Relaxed point defects in BaRa2SrRu2O9 (P63/mmc)

Each is one defect in a periodic cell, named by the atoms that it adds and removes. Nearby atoms may have rearranged, and its site needn't be the most stable one. Unless it was free, the lattice is the bulk crystal's, which may come from another functional.

One interstitial He atom (Ba2HeO18Ra4Ru4Sr2), relaxed in r2SCAN with the lattice free:
31
Lattice="3.0101 5.2027 0.0085 2.9987 -5.1961 -0.0005 -0.0203 -0.013 -15.5303" pbc="T T T"
He 1.52 -2.634 -15.515
Sr 0.02 -0.036 -15.515
O 1.653 0.907 -13.925
O 4.45 0.866 -13.85
O 3.014 3.351 -13.849
Ra 3.095 -1.722 -13.6
Ru 3.042 1.709 -12.927
Ba 0.05 -0.019 -11.572
O 4.378 2.481 -11.554
O 3.026 0.158 -11.545
O 1.69 2.469 -11.543
Ru 3.045 1.711 -10.204
Ra 3.042 -1.756 -9.277
O 1.678 0.921 -9.183
O 4.437 0.918 -9.221
O 3.055 3.312 -9.22
Sr 0.031 -0.03 -7.75
O 3.019 -3.367 -6.27
O 1.635 -0.974 -6.272
O 4.394 -0.974 -6.307
Ra 3.03 1.699 -6.213
Ru 3.026 -1.765 -5.287
O 1.692 -2.535 -3.937
O 4.38 -2.523 -3.945
O 3.044 -0.212 -3.948
Ba 3.022 5.162 -3.918
Ru 3.027 -1.762 -2.564
Ra 2.974 1.672 -1.892
O 3.054 -3.403 -1.641
O 4.416 -0.96 -1.565
O 1.619 -0.917 -1.642
